Relaxed structures: Ag3Pt on amorphous HfO2

The learned potential PET-MAD made the oxide and the electrode by melting and quenching. DFT then relaxed the atoms toward forces of 0.1 eV/Å.

A periodic stack of oxide and electrode (Ag55Hf42O84Pt18), relaxed in r2SCAN:
199
Lattice="10.5 0 0 0 10.5 0 0 0 27.5342" pbc="T T T"
Hf 3.905 5.901 0.122
O 8.855 3.235 0.198
Hf 5.402 0.303 0.356
O 1.212 2.359 0.899
O 6.991 9.384 0.863
Hf 6.917 7.247 0.995
O 0.151 7.93 1.159
O 5.534 5.894 1.528
O 8.995 0.915 1.64
O 3.382 4.473 1.621
O 0.604 4.868 1.567
O 3.131 7.051 1.672
O 1.859 10.096 1.714
O 4.592 9.65 1.8
Hf 10.36 9.828 1.988
O 6.01 1.316 2.107
O 8.516 6.638 2.229
Hf 1.914 3.425 2.501
Hf 10.467 6.446 2.564
Hf 3.075 8.854 2.763
O 6.518 7.886 2.933
Hf 6.815 9.873 2.952
Hf 4.266 5.654 3.088
O 8.873 9.067 3.218
Hf 9.093 2.086 3.381
O 2.927 1.921 3.469
O 1.138 7.849 3.584
O 0.055 0.504 3.677
Hf 4.928 1.937 3.671
O 0.292 3.25 3.702
O 5.258 3.983 3.733
O 2.522 4.879 4.058
O 4.124 7.442 4.108
O 5.246 0.004 4.239
O 7.821 0.798 4.216
O 7.986 3.581 4.151
Hf 8.053 7.334 4.275
O 9.617 5.873 4.365
O 2.468 9.81 4.601
Hf 1.452 1.179 5.063
O 6.499 6.279 5.147
O 7.244 9.075 5.15
O 9.866 1.961 5.533
Hf 9.661 4.114 5.535
Hf 6.424 4.162 5.507
Hf 1.292 8.385 5.525
Hf 9.136 10.252 5.511
O 5.726 2.168 5.595
O 9.697 8.209 5.657
Hf 2.509 4.617 6.043
Hf 4.687 7.235 6.019
Hf 6.133 0.088 6.092
O 2.382 2.651 6.06
O 4.537 5.093 6.249
O 2.65 7.072 6.293
O 0.638 10.234 6.271
O 0.654 4.892 6.533
O 8.052 4.331 6.646
O 4.967 9.081 6.726
O 7.928 0.278 6.978
Ag 9.411 7.543 7.909
Ag 5.005 5.347 8.626
Ag 5.977 2.586 8.684
Ag 6.522 7.691 8.736
Ag 4.871 10.126 8.857
Ag 3.176 1.943 9.149
Ag 7.841 5.016 9.052
Ag 8.356 9.991 9.191
Ag 8.774 2.277 9.341
Ag 0.582 0.55 9.847
Ag 0.832 3.29 9.759
Pt 10.434 5.782 9.757
Ag 2.558 5.51 10.014
Ag 4.026 7.782 10.345
Ag 0.943 8.263 10.367
Pt 8.641 7.549 10.493
Pt 4.534 3.857 10.829
Pt 5.238 1.259 10.927
Pt 2.933 10.239 10.939
Ag 6.155 6.112 11.051
Ag 6.408 9.201 11.2
Pt 7.096 3.202 11.308
Pt 8.806 5.112 11.793
Ag 9.407 9.844 11.802
Ag 9.863 2.221 11.924
Ag 2.47 2.408 11.978
Ag 0.985 4.942 12.338
Pt 7.247 0.922 12.677
Ag 2.531 8.045 12.771
Pt 3.68 5.365 12.889
Pt 7.876 7.349 12.97
Ag 1.415 0.123 13.219
Pt 5.219 7.662 13.247
Ag 4.588 10.379 13.199
Ag 4.938 2.743 13.384
Ag 6.402 5.11 13.641
Ag 10.294 8.232 13.879
Ag 8.259 3.165 13.97
Pt 9.44 0.651 14.31
Ag 0.813 2.725 14.408
Ag 9.52 5.502 14.421
Pt 7.289 9.402 14.417
Pt 1.778 6.214 14.702
Ag 6.354 1.346 15.295
Ag 3.249 3.892 15.296
Ag 3.244 1.134 15.397
Ag 4.575 6.283 15.528
Ag 1.888 8.964 15.546
Ag 4.743 9.088 15.579
Ag 7.385 7.022 15.891
Ag 6.439 4.053 16.204
Pt 9.245 9.469 16.286
Ag 8.845 2.293 16.518
Pt 10.334 7.056 16.483
Pt 0.745 0.844 16.595
Ag 0.75 4.448 16.591
Ag 2.55 6.792 17.361
Ag 6.7 9.961 17.369
Ag 8.691 5.095 17.583
Ag 5.018 1.812 17.678
Ag 3.353 10.004 17.814
Ag 2.498 2.76 17.911
Ag 5.168 7.644 18.014
Ag 4.47 4.708 18.073
Pt 0.669 8.96 18.197
Ag 8.448 7.895 18.48
Ag 9.146 0.419 18.614
Ag 7.319 3.027 18.773
Ag 10.327 3.036 18.825
Ag 0.383 6.287 19.084
Ag 1.424 0.778 19.394
Ag 6.68 5.783 19.419
Ag 2.749 8.13 19.775
O 5.908 1.867 20.316
O 8.442 0.095 20.825
Hf 4.345 2.774 21.154
O 0.269 5.427 21.232
O 5.761 9.253 21.236
O 3.103 4.478 21.32
O 7.784 6.881 21.304
O 5.106 6.662 21.408
Hf 6.625 0.456 21.535
Hf 1.216 3.679 21.484
Hf 10.166 0.223 21.738
O 2.59 2.033 21.8
O 10.321 2.235 22.008
O 1.601 10.084 22.167
O 5.448 4.037 22.329
Hf 9.331 6.257 22.309
Hf 6.374 7.832 22.428
O 9.967 8.579 22.444
O 4.822 1.119 22.632
Hf 4.087 5.678 22.718
O 7.364 1.745 23.015
O 8.756 4.377 22.976
Hf 3.02 0.616 23.246
O 2.355 6.551 23.219
Hf 1.397 8.319 23.211
Hf 6.971 3.62 23.516
O 1.117 3.782 23.532
O 7.112 9.702 23.493
O 9.78 0.494 23.704
O 8.067 7.226 23.913
O 3.197 9.196 23.888
O 0.028 6.519 24.03
O 5.062 7.227 23.99
Hf 9.964 2.601 24.081
O 3.563 4.527 24.422
Hf 9.021 9.08 24.407
Hf 6.727 0.8 24.849
Hf 1.582 5.34 24.847
O 5.645 2.631 24.939
O 0.622 8.982 24.876
O 2.669 1.466 25.037
O 7.164 4.895 25.06
O 8.182 2.495 25.212
O 10.049 4.311 25.386
Hf 8.887 6.106 25.525
Hf 4.197 8.352 25.515
Hf 3.851 3.064 25.798
O 5.307 10.098 25.845
O 8.253 10.386 25.771
O 0.198 1.936 26.099
O 2.736 6.88 26.073
O 9.224 7.991 26.164
O 2.22 4.16 26.536
O 0.372 6.082 26.64
Hf 7.05 3.794 26.722
O 2.555 9.387 26.672
Hf 0.791 8.112 26.779
O 5.061 4.242 26.993
O 5.222 7.382 27.022
Hf 1.869 0.758 27.084
Hf 8.975 1.208 27.133
O 6.823 1.595 27.07
Hf 0.268 3.918 27.309
O 7.8 5.74 27.273
O 3.778 1.519 27.404
O 0.014 10.212 27.426

A periodic stack of oxide and electrode (Ag55Hf42O84Pt18), relaxed in r2SCAN:
199
Lattice="10.5 0 0 0 10.5 0 0 0 27.159" pbc="T T T"
O 0.946 0.87 0.127
O 4.93 1.173 0.1
O 6.928 8.961 0.104
O 9.61 7.966 0.225
Hf 7.819 0.221 0.348
O 7.426 2.183 0.789
Hf 2.781 7.494 0.831
O 1.414 5.737 0.916
O 4.04 9.158 1.011
O 4.946 3.459 1.309
O 2.837 1.264 1.624
O 4.5 6.659 1.731
O 7.406 7.18 1.743
O 9.987 3.372 1.787
Hf 5.763 8.433 1.776
O 9.228 10.302 1.787
O 1.506 8.35 1.987
Hf 0.76 1.53 2.059
Hf 4.758 1.533 2.132
Hf 10.088 8.29 2.225
O 6.468 10.383 2.154
O 6.943 4.784 2.326
Hf 8.096 3.17 2.632
Hf 0.691 4.861 2.648
O 9.678 6.283 2.631
Hf 4.817 4.902 2.711
O 1.488 3.022 3.228
O 2.772 5.302 3.368
O 1.033 0.287 3.6
Hf 7.755 6.366 3.624
O 9.28 1.655 3.663
O 6.652 1.941 3.652
O 4.245 3.023 3.721
O 8.661 8.559 3.748
Hf 7.954 0.036 3.776
O 4.168 0.429 3.782
O 6.039 8.021 3.795
O 8.596 4.426 4.186
O 0.651 7.929 4.217
O 5.812 5.447 4.44
O 0.765 4.981 4.839
Hf 2.66 3.587 4.877
Hf 2.518 10.167 4.922
O 3.341 8.251 4.98
Hf 5.236 1.455 5.187
Hf 1.989 6.644 5.216
Hf 0.023 1.244 5.341
O 6.528 10.327 5.251
O 2.114 1.755 5.516
O 8.7 6.696 5.509
Hf 5.271 8.664 5.525
O 9.096 10.325 5.495
Hf 9.907 8.384 5.663
O 3.304 5.267 6.001
Hf 9.2 4.707 6.07
O 0.957 9.96 6.145
O 4.693 3.099 6.233
O 4.187 10.417 6.209
O 9.948 2.879 6.263
Hf 5.431 5.106 6.34
O 0.782 7.157 6.647
O 7.312 4.456 6.667
O 5.583 7.126 6.697
Ag 4.501 0.198 8.486
Ag 7.378 0.239 8.527
Ag 10.217 9.835 8.465
Ag 7.014 3.141 8.594
Ag 4.121 3.155 8.605
Ag 9.671 2.102 8.706
Ag 0.767 7.032 8.947
Ag 1.919 1.123 9.002
Ag 5.812 6.771 9.038
Ag 1.144 3.991 9.36
Ag 9.056 5.111 9.415
Ag 8.395 7.936 9.406
Ag 3.376 8.315 9.496
Ag 3.223 5.594 10.246
Pt 5.728 1.562 10.514
Pt 5.904 9.347 10.508
Pt 5.652 4.333 10.714
Ag 8.766 10.415 10.801
Ag 0.941 9.36 10.916
Ag 8.188 2.74 11.037
Pt 3.473 0.073 11.141
Ag 3.121 2.826 11.063
Ag 0.455 1.554 11.271
Ag 10.341 6.893 11.45
Pt 5.388 6.914 11.639
Ag 10.334 4.193 12.024
Ag 7.822 5.524 12.047
Ag 2.772 7.659 12.091
Ag 7.847 8.229 12.23
Ag 7.082 0.404 12.912
Ag 4.064 4.453 13.128
Ag 4.438 1.564 13.289
Ag 6.637 3.28 13.263
Pt 9.875 10.009 13.349
Ag 1.745 2.474 13.432
Ag 4.818 9.264 13.358
Pt 2.056 10.129 13.41
Pt 9.286 2.084 13.493
Ag 1.614 5.589 13.498
Ag 9.872 7.194 14.094
Ag 5.329 6.543 14.336
Ag 2.619 7.845 14.805
Ag 7.243 8.59 14.843
Pt 7.83 5.427 14.906
Pt 10.242 4.193 15
Pt 6.01 0.71 15.452
Pt 2.535 3.902 15.557
Pt 8.68 0.264 15.744
Ag 3.183 0.966 15.671
Pt 0.451 1.699 15.705
Pt 7.964 2.875 15.702
Ag 5.311 3.759 15.693
Pt 0.625 9.503 15.757
Ag 4.705 8.848 16.176
Ag 1.04 6.202 16.312
Ag 9.102 7.522 16.645
Ag 3.785 6.029 16.795
Ag 6.488 6.677 16.902
Pt 7.053 9.567 17.528
Ag 0.784 3.689 17.698
Ag 6.372 2.139 17.829
Ag 8.454 4.724 17.773
Ag 2.198 8.39 17.769
Pt 3.647 2.813 17.889
Ag 1.632 0.744 18.019
Ag 9.186 1.814 18.019
Ag 4.42 0.137 18.176
Ag 9.826 9.556 18.25
Ag 5.535 4.774 18.705
Ag 0.024 6.38 18.838
Ag 4.837 7.802 18.794
Ag 2.644 5.196 19.142
Ag 7.857 7.405 19.166
O 9.188 2.628 20.286
O 7.165 10.258 20.488
Hf 3.891 2.114 20.551
O 2.027 2.687 20.738
O 5.923 2.673 20.801
Hf 8.696 4.695 20.848
O 4.14 0.272 21.058
Hf 7.63 1.576 21.127
O 4.849 8.045 21.088
O 0.717 0.257 21.244
O 5.185 5.236 21.224
O 7.874 6.438 21.326
O 2.312 5.875 21.402
Hf 0.362 2.211 21.605
O 10.465 4.5 21.623
Hf 5.708 9.743 21.662
O 10.163 7.615 21.946
Hf 4.001 6.596 22.105
O 7.759 3.663 22.335
Hf 5.699 3.917 22.539
Hf 0.558 9.355 22.543
O 9.109 1.272 22.55
O 4.045 2.645 22.668
Hf 0.793 6.05 22.683
O 6.538 0.898 22.781
O 2.165 8.03 22.832
Hf 8.302 7.422 23.027
O 6.601 8.684 23.267
O 1.141 2.329 23.497
O 4.098 4.953 23.539
O 9.288 5.738 23.627
O 9.29 9.226 23.608
O 6.574 5.505 23.898
O 4.449 7.417 24.074
Hf 7.937 1.21 24.224
Hf 2.873 3.262 24.188
O 1.631 4.972 24.175
O 1.078 9.947 24.464
O 6.694 2.831 24.722
Hf 8.191 4.441 24.734
Hf 2.664 8.241 24.815
O 9.249 2.704 24.885
O 0.655 7.252 24.881
O 8.148 7.779 25.232
Hf 5.988 8.869 25.223
Hf 4.958 5.699 25.255
O 2.689 1.56 25.42
Hf 0.529 1.689 25.435
O 4.107 9.61 25.395
Hf 10.047 8.843 25.544
O 6.801 0.212 25.558
O 4.24 3.824 25.775
O 9.29 0.304 25.922
O 1.065 3.479 26.142
Hf 0.876 5.419 26.094
O 2.993 6.539 26.085
O 9.31 5.385 26.277
O 6.788 4.833 26.405
O 5.807 7.156 26.362
Hf 5.815 2.918 26.637
O 1.912 8.9 26.638
Hf 3.008 0.246 26.927
Hf 7.837 6.744 26.97

A periodic stack of oxide and electrode (Ag55Hf42O84Pt18), relaxed in r2SCAN:
199
Lattice="10.5 0 0 0 10.5 0 0 0 26.9767" pbc="T T T"
Hf 3.156 6.978 0.004
O 6.204 1.081 0.087
Hf 2.592 10.174 0.06
O 0.935 0.808 0.165
Hf 1.056 4.404 0.464
O 7.706 3.132 0.707
Hf 5.883 9.729 0.888
O 6.977 5.71 1.223
O 9.512 6.355 1.18
O 10.143 3.28 1.327
O 1.698 6.242 1.346
O 4.65 2.974 1.391
Hf 10.019 1.002 1.56
O 7.262 8.231 1.614
O 3.786 0.339 1.653
O 4.28 6.397 1.663
O 2.009 9.016 1.718
O 9.778 9.42 1.751
Hf 6.43 2.066 1.862
O 2.338 3.874 2.008
Hf 8.533 4.552 2.036
O 7.305 0.22 2.135
Hf 0.353 7.724 2.093
O 1.252 1.201 2.618
O 5.029 8.768 2.586
Hf 6.027 6.864 2.698
Hf 3.298 2.194 2.862
Hf 3.049 5.514 3.137
O 7.924 2.77 3.172
Hf 3.252 9.301 3.328
Hf 8.227 9.389 3.363
O 5.274 1.575 3.508
O 9.729 5.023 3.641
O 7.083 5.23 3.616
O 2.194 7.423 3.551
O 9.53 0.56 3.693
O 9.84 7.778 3.867
O 4.113 3.853 4.09
O 7.279 7.799 4.165
O 3.163 0.605 4.265
O 4.719 6.365 4.282
Hf 0.931 0.842 4.579
O 1.786 2.743 4.571
O 1.818 5.312 4.795
O 7.23 0.105 4.886
Hf 8.207 1.926 4.948
Hf 8.485 6.27 4.913
O 1.399 9.404 4.872
Hf 5.127 0.709 5.312
Hf 6.024 4.44 5.263
O 4.646 9.158 5.338
Hf 0.105 4.129 5.409
Hf 1.259 7.37 5.39
O 10.107 2.05 5.658
O 6.385 2.476 5.748
O 8.448 4.06 5.657
Hf 3.031 3.573 6.022
O 6.764 6.125 6.101
O 10.18 6.165 6.069
Hf 4.779 7.307 6.242
O 3.886 1.852 6.456
O 4.49 4.901 6.526
O 2.841 7.285 6.495
O 1.323 3.866 6.987
Ag 7.444 8.431 7.4
Ag 9.255 0.052 7.932
Ag 8.122 2.706 8.05
Ag 10.191 7.926 7.982
Ag 1.523 10.07 8.488
Ag 0.602 2.336 8.561
Ag 3.619 5.172 8.687
Ag 4.583 9.924 8.95
Ag 3.478 2.011 9.009
Pt 5.421 7.338 8.969
Ag 6.457 4.674 9.156
Pt 6.245 1.719 9.789
Ag 9.561 4.388 9.808
Ag 8.272 6.943 9.761
Ag 7.276 9.62 9.815
Ag 0.9 6.599 10.211
Pt 9.128 1.474 10.329
Ag 10.067 9.24 10.416
Pt 1.828 3.961 10.494
Ag 2.469 8.932 10.836
Pt 1.498 1.135 10.882
Ag 4.577 3.651 11.009
Pt 3.584 6.329 11.043
Pt 4.245 0.785 11.444
Ag 5.238 8.632 11.518
Ag 7.511 3.413 11.59
Ag 6.348 6.045 11.586
Ag 7.159 0.531 12.18
Ag 9.304 5.795 12.237
Ag 10.341 3.12 12.322
Pt 8.037 8.322 12.28
Ag 9.988 0.274 12.749
Pt 1.623 5.413 12.824
Ag 0.439 8.051 12.806
Ag 2.613 2.726 12.936
Pt 2.298 10.429 13.261
Ag 5.411 2.471 13.429
Pt 4.39 5.181 13.433
Ag 3.23 7.758 13.426
Ag 5.077 10.072 13.886
Ag 7.225 4.798 14.04
Pt 6.065 7.435 14.028
Ag 8.289 2.181 14.206
Pt 7.995 9.794 14.585
Pt 8.811 7.196 14.658
Ag 9.983 4.543 14.757
Ag 0.643 1.862 14.859
Ag 0.241 9.548 15.249
Ag 2.347 4.237 15.276
Ag 1.153 6.837 15.266
Ag 3.411 1.441 15.392
Ag 6.269 1.129 15.843
Ag 5.143 3.867 15.803
Pt 4.097 6.567 15.822
Ag 3.012 9.192 15.848
Ag 5.875 8.857 16.408
Ag 6.902 6.155 16.453
Ag 8.991 0.939 16.728
Pt 7.926 3.585 16.702
Ag 8.752 8.624 17.136
Ag 9.624 5.938 17.209
Ag 0.186 3.295 17.382
Ag 1.245 0.608 17.473
Ag 2.998 2.895 17.748
Ag 2.017 5.601 17.735
Ag 1.105 8.252 17.762
Ag 4.042 0.137 18.042
Pt 5.767 2.47 18.13
Ag 4.85 5.135 18.222
Pt 3.897 7.724 18.181
Ag 6.91 10.426 18.491
Ag 6.662 7.575 18.765
Ag 8.434 2.341 19.105
O 4.108 7.868 20.448
O 3.748 0.56 20.46
Hf 4.605 2.446 20.487
O 3.993 4.326 20.504
O 0.912 6.628 20.527
O 6.591 6.304 20.831
O 0.524 10.216 20.79
O 0.981 2.865 20.942
O 6.503 2.911 21.047
O 9.29 4.644 21.014
Hf 0.734 4.784 21.363
Hf 0.497 8.312 21.436
Hf 4.385 6.062 21.496
O 9.028 8.281 21.499
O 8.73 1.491 21.614
Hf 4.229 9.504 21.587
O 6.339 9.938 21.59
Hf 7.472 4.632 21.67
Hf 0.17 1.28 21.853
Hf 7.17 8.057 21.893
O 2.329 8.977 22.286
Hf 6.958 1.442 22.505
O 4.816 1.607 22.549
O 2.683 5.587 22.499
O 5.174 7.687 22.764
O 5.543 5.083 22.859
O 8.064 6.005 23.185
O 1.476 1.829 23.439
O 0.432 4.811 23.366
O 7.402 3.314 23.492
O 0.438 7.674 23.488
O 7.276 8.666 23.809
O 9.96 0.172 23.886
O 4.176 9.8 23.86
Hf 3.371 1.33 23.991
O 3.585 3.378 24.343
Hf 2.089 8.558 24.255
O 7.228 0.792 24.418
Hf 2.32 4.951 24.381
Hf 6.632 5.037 24.507
Hf 9.776 6.176 24.469
Hf 5.422 8.365 24.704
O 3.343 7.02 24.797
Hf 8.559 9.748 25.001
O 1.975 10.432 24.973
O 9.469 2.88 25.222
Hf 0.37 1.541 25.261
O 6.019 6.636 25.629
O 9.238 7.893 25.609
O 5.955 3.554 25.722
O 8.342 5.404 25.711
O 0.813 5.667 25.73
Hf 7.674 2.288 25.793
O 3.753 1.274 25.993
O 1.657 3.102 26.044
O 6.89 9.007 26.232
O 1.759 8.341 26.342
Hf 4.133 3.187 26.423
O 3.24 5.027 26.422
O 9.016 0.674 26.485
O 4.336 8.802 26.679
Hf 7.808 7.055 26.898

A periodic stack of oxide and electrode (Ag55Hf42O84Pt18), relaxed in r2SCAN:
199
Lattice="10.5 0 0 0 10.5 0 0 0 26.8894" pbc="T T T"
Hf 0.405 6.143 0.033
O 9.708 0.518 0.124
O 4.715 0.509 0.343
O 8.834 8.651 0.288
Hf 3.366 2.125 0.627
Hf 3.432 7.242 0.622
Hf 7.297 7.366 0.737
O 1.423 1.406 0.861
O 4.4 5.463 0.93
O 8.664 2.931 1.089
O 9.164 6.296 1.075
O 7.214 0.071 1.18
O 5.305 7.905 1.34
O 0.363 4.394 1.355
O 3.057 9.129 1.388
O 5.624 3.101 1.469
O 1.72 6.511 1.532
O 6.87 5.396 1.678
O 0.604 9.537 1.896
Hf 5.129 9.891 1.929
Hf 7.15 1.895 2.14
Hf 9.117 9.661 2.131
O 3.078 3.544 2.322
Hf 8.884 4.636 2.27
O 3.532 0.946 2.494
O 7.559 8.333 2.579
Hf 5.127 4.997 2.836
Hf 1.634 5.067 3.019
Hf 2.173 9.951 3.098
O 8.726 0.809 3.236
O 5.946 0.738 3.381
O 3.438 6.027 3.387
O 7.569 3.381 3.486
O 10.294 3.864 3.747
O 4.29 9.259 3.731
O 8.524 5.836 3.878
Hf 3.484 2.374 4.037
O 1.528 1.166 4.087
O 9.499 8.954 4.107
O 5.756 6.612 4.221
O 0.629 6.237 4.288
O 5.131 3.578 4.383
Hf 7.571 7.521 4.397
O 1.996 8.599 4.643
O 2.212 3.72 4.931
Hf 3.899 7.456 4.896
Hf 0.371 2.517 5.037
Hf 8.537 0.18 5.195
O 7.081 9.261 5.285
Hf 5.295 10.317 5.31
Hf 7.018 3.11 5.383
O 8.969 2.162 5.506
O 3.888 1.183 5.56
Hf 9.646 5.427 5.575
Hf 0.281 8.306 5.697
O 6.745 1.182 5.959
O 8.918 7.292 6.004
O 3.462 6.104 6.237
O 10.179 10.196 6.22
O 7.865 4.596 6.293
O 4.551 8.744 6.28
O 0.232 3.924 6.499
O 0.681 6.486 6.765
Hf 2.01 4.969 6.868
Ag 2.644 0.754 7.507
Ag 4.183 3.018 7.878
Pt 0.436 9.88 8.319
Ag 4.563 5.916 8.417
Ag 8.774 7.542 8.436
Ag 0.669 2.443 8.555
Ag 3.436 8.84 8.558
Ag 7.278 5.142 8.654
Ag 8.098 10.286 8.661
Ag 1.053 7.213 8.983
Ag 8.306 2.499 9.052
Ag 5.407 0.565 9.198
Pt 2.347 4.504 9.416
Ag 6.138 8.224 9.376
Ag 10.079 4.844 9.749
Ag 2.885 1.698 10.122
Ag 5.613 3.261 10.092
Pt 10.229 1.117 10.662
Ag 3.152 6.938 10.703
Pt 1.463 9.463 10.679
Ag 9.231 9.064 10.807
Pt 5.701 5.868 10.883
Pt 8.312 6.556 10.943
Pt 4.093 9.645 11.177
Ag 7.499 0.864 11.279
Ag 7.972 3.846 11.409
Pt 1.016 3.375 11.621
Ag 0.521 6.911 11.713
Ag 3.683 4.232 12.128
Ag 6.592 8.719 12.08
Ag 4.959 1.56 12.177
Ag 2.23 1.016 12.674
Pt 4.536 6.991 13.009
Ag 9.334 2.123 13.066
Pt 2.399 8.581 13.079
Ag 10.459 10.017 13.14
Pt 6.998 5.779 13.195
Ag 9.771 4.98 13.327
Ag 8.92 7.756 13.444
Ag 6.631 3.068 13.785
Ag 2.055 5.783 13.863
Ag 7.369 0.165 14.067
Ag 4.612 10.032 14.086
Ag 1.132 3 14.437
Ag 3.938 2.344 14.777
Pt 6.33 7.866 14.795
Ag 4.928 5.099 14.928
Ag 1.96 10.456 15.249
Ag 0.686 7.919 15.263
Pt 9.835 0.861 15.457
Ag 8.768 3.344 15.615
Pt 8.216 6.01 15.619
Ag 3.613 7.766 15.615
Ag 8.604 8.97 15.9
Pt 0.226 5.26 16.066
Ag 6.43 1.645 16.267
Pt 2.675 4.406 16.255
Pt 5.699 9.564 16.702
Ag 6.453 4.291 17.086
Ag 1.202 2.226 17.236
Ag 6.812 7.104 17.63
Ag 3.13 0.042 17.745
Ag 4.15 2.696 17.666
Pt 0.254 10.085 17.676
Ag 4.223 5.913 17.798
Ag 9.792 7.378 17.814
Ag 8.828 1.746 17.868
Ag 2.024 7.937 17.909
Ag 8.977 4.748 18.172
Ag 7.966 9.585 18.45
Ag 1.373 5.235 18.533
Ag 5.725 0.75 18.887
Ag 4.674 8.439 18.865
O 9.157 1.582 20.119
O 8.184 4.431 20.359
Hf 10.437 10.426 20.36
O 0.515 8.566 20.534
O 3.436 7.769 20.755
O 5.933 2.234 20.885
O 1.298 5.695 20.903
O 5.354 5.586 20.974
O 2.888 3.748 21.067
Hf 7.926 2.642 21.21
O 6.074 9.205 21.18
O 8.486 7.328 21.342
Hf 3.496 5.915 21.495
O 3.396 0.453 21.633
Hf 7.202 5.691 21.564
Hf 4.156 2.349 21.719
Hf 10.487 7.07 21.655
O 8.967 10.037 21.728
Hf 4.258 9.091 22.011
O 0.779 0.66 22.105
Hf 1.062 4.028 22.184
O 9.813 2.828 22.505
Hf 7.495 8.856 22.486
O 7.365 4.137 22.832
O 10.047 5.263 22.896
O 7.624 1.614 23.065
O 4.104 7.093 23.121
O 4.652 3.569 23.234
O 2.331 5.348 23.273
O 7.017 6.938 23.254
O 0.734 7.74 23.31
Hf 9.608 0.784 23.367
O 2.087 2.753 23.49
Hf 2.244 0.657 23.614
O 5.657 9.121 23.688
O 2.985 9.291 23.688
O 4.436 1.124 23.802
Hf 6.121 2.442 24.181
Hf 8.986 3.976 24.177
O 8.466 9.734 24.196
Hf 2.325 7.378 24.358
O 0.558 0.103 24.677
Hf 5.692 7.182 24.716
Hf 3.148 4.138 24.84
O 9.603 2.227 25.022
O 4.773 5.417 25.161
Hf 4.73 10.179 25.302
O 6.458 0.852 25.406
O 7.232 3.618 25.383
O 2.782 0.42 25.737
O 10.089 4.664 25.749
O 3.97 8.088 25.708
O 2.28 5.878 25.828
O 4.576 3.014 25.938
O 6.947 6.195 26.042
O 6.483 8.736 26.06
Hf 7.969 10.188 26.083
O 1.196 8.074 26.188
O 2.013 3.218 26.257
Hf 5.9 4.51 26.7
Hf 1.086 10.096 26.681
Hf 10.488 2.683 26.868
